Relaxed structures: Fm-3m ZrN(100) on Fm-3m LiF(100)

4 cells of ZrN(100) on 5 of LiF(100), with [01-1] along [01-3]; the film is strained by −3.2% and −3.2% in the plane and +1.1% along its normal. The learned potential PET-MAD placed the film on the substrate, for up to three pairs of terminations. DFT then relaxed up to 6 Å on each side of the interface, with the rest of the substrate held and the rest of the film rigid, and the same atoms of each slab alone.

The interface (45 F, 45 Li, 24 N and 24 Zr atoms), relaxed in r2SCAN+rVV10:
138
Lattice="2.8046 5.6093 0 -5.6093 2.8046 0 0 0 44.8" pbc="T T F"
F -1.398 1.402 7.194
F -4.202 4.207 7.194
F -1.398 4.207 7.194
F 1.407 4.207 7.194
F -1.398 7.011 7.194
Li -2.803 2.803 7.276
Li 0.001 2.803 7.276
Li -2.803 5.607 7.276
Li 0.001 5.607 7.276
Li -2.803 8.412 7.276
Li -1.398 1.404 9.21
F -5.607 2.804 9.221
F -2.802 2.804 9.221
F 0.003 2.804 9.221
Li -4.203 4.209 9.21
Li -1.398 4.209 9.21
Li 1.407 4.209 9.21
F -2.802 5.609 9.221
F 0.003 5.609 9.221
Li -1.398 7.013 9.21
Li 0 0 11.21
F -1.402 1.402 11.21
Li -2.805 2.805 11.21
Li 0 2.805 11.21
F -4.207 4.207 11.21
F -1.402 4.207 11.21
F 1.402 4.207 11.21
Li -2.805 5.609 11.21
Li 0 5.609 11.21
F -1.402 7.012 11.21
F 0 0 13.193
Li -1.402 1.402 13.193
F -2.805 2.805 13.193
F 0 2.805 13.193
Li -4.207 4.207 13.193
Li -1.402 4.207 13.193
Li 1.402 4.207 13.193
F -2.805 5.609 13.193
F 0 5.609 13.193
Li -1.402 7.012 13.193
Li 0 0 15.176
F -1.402 1.402 15.176
Li -2.805 2.805 15.176
Li 0 2.805 15.176
F -4.207 4.207 15.176
F -1.402 4.207 15.176
F 1.402 4.207 15.176
Li -2.805 5.609 15.176
Li 0 5.609 15.176
F -1.402 7.012 15.176
F 0 0 17.159
Li -1.402 1.402 17.159
F -2.805 2.805 17.159
F 0 2.805 17.159
Li -4.207 4.207 17.159
Li -1.402 4.207 17.159
Li 1.402 4.207 17.159
F -2.805 5.609 17.159
F 0 5.609 17.159
Li -1.402 7.012 17.159
Li -2.805 2.804 19.148
Li 0.002 0.014 19.157
F -1.409 1.395 19.152
Li -0.003 2.791 19.157
F -4.2 4.214 19.152
F -1.396 4.2 19.152
F 1.402 4.207 19.161
Li -2.791 5.606 19.157
Li -0.014 5.612 19.157
F -1.409 7.018 19.152
F 0.008 0.035 21.15
F -2.805 2.805 21.136
F -0.007 2.769 21.149
Li 1.402 4.207 21.105
F -2.77 5.602 21.15
F -0.036 5.616 21.149
Li -1.45 1.416 21.174
Li -4.16 4.193 21.173
Li -1.417 4.159 21.174
Li -1.389 7.059 21.173
F 1.402 4.208 22.982
Li 0.087 2.784 23.076
Li -0.021 5.52 23.075
Li 2.716 5.631 23.077
Li -2.784 5.697 23.078
F -1.494 1.313 23.239
F -1.313 4.114 23.241
F -4.114 4.298 23.247
F -1.494 7.104 23.245
Li -2.805 2.803 23.541
N -2.808 2.798 25.793
N -0.003 1.395 25.885
N 1.399 4.2 25.866
N -1.406 5.602 25.885
Zr -0.716 3.53 26.037
Zr -3.54 4.89 26.035
Zr 0.728 6.315 26.037
Zr -2.095 7.675 26.035
Zr -2.808 2.798 28.247
N -0.703 3.499 28.248
N -3.509 4.903 28.248
N 0.698 6.302 28.249
N -2.109 7.706 28.248
Zr -0.003 1.395 28.264
Zr 1.399 4.2 28.251
Zr -1.406 5.602 28.264
N -0.003 1.395 30.567
N -2.808 2.798 30.567
Zr -0.704 3.499 30.567
N 1.399 4.2 30.567
Zr -3.509 4.901 30.567
N -1.405 5.602 30.567
Zr 0.698 6.303 30.567
Zr -2.107 7.706 30.567
Zr -0.003 1.395 32.883
Zr -2.808 2.798 32.883
N -0.704 3.499 32.883
Zr 1.399 4.2 32.883
N -3.509 4.901 32.883
Zr -1.405 5.602 32.883
N 0.698 6.303 32.883
N -2.107 7.706 32.883
N -0.003 1.393 35.216
N -2.808 2.796 35.216
Zr -0.706 3.497 35.179
N 1.399 4.198 35.216
Zr -3.511 4.899 35.179
N -1.406 5.6 35.216
Zr 0.696 6.302 35.179
Zr -2.109 7.704 35.179
Zr -0.004 1.395 37.394
Zr -2.809 2.797 37.394
Zr 1.398 4.199 37.394
Zr -1.407 5.601 37.394
N -0.704 3.498 37.626
N -3.509 4.9 37.626
N 0.698 6.302 37.626
N -2.106 7.705 37.626

The strained slab of Fm-3m ZrN(100) alone (24 N and 24 Zr atoms), relaxed in r2SCAN+rVV10:
48
Lattice="2.8046 5.6093 0 -5.6093 2.8046 0 0 0 25.6" pbc="T T F"
N -0.001 1.402 6.924
N -2.806 2.804 6.924
N 1.401 4.207 6.924
N -1.403 5.609 6.924
Zr -0.702 3.506 7.118
Zr -3.507 4.908 7.118
Zr 0.7 6.31 7.118
Zr -2.105 7.713 7.118
Zr -0.001 1.402 9.341
Zr -2.806 2.804 9.341
N -0.702 3.506 9.319
Zr 1.401 4.207 9.341
N -3.507 4.908 9.319
Zr -1.403 5.609 9.341
N 0.7 6.31 9.319
N -2.105 7.713 9.319
N -0.001 1.402 11.642
N -2.806 2.804 11.642
Zr -0.703 3.506 11.642
N 1.401 4.207 11.642
Zr -3.507 4.908 11.642
N -1.404 5.609 11.642
Zr 0.7 6.31 11.642
Zr -2.105 7.713 11.642
Zr -0.001 1.402 13.958
Zr -2.806 2.804 13.958
N -0.703 3.506 13.958
Zr 1.401 4.207 13.958
N -3.507 4.908 13.958
Zr -1.404 5.609 13.958
N 0.7 6.31 13.958
N -2.105 7.713 13.958
N -0.002 1.4 16.291
N -2.806 2.802 16.291
Zr -0.705 3.504 16.254
N 1.401 4.205 16.291
Zr -3.509 4.906 16.254
N -1.404 5.607 16.291
Zr 0.698 6.309 16.254
Zr -2.107 7.711 16.254
Zr -0.002 1.401 18.47
Zr -2.807 2.804 18.47
Zr 1.4 4.206 18.47
Zr -1.405 5.608 18.47
N -0.702 3.505 18.701
N -3.507 4.907 18.701
N 0.7 6.309 18.701
N -2.104 7.712 18.701
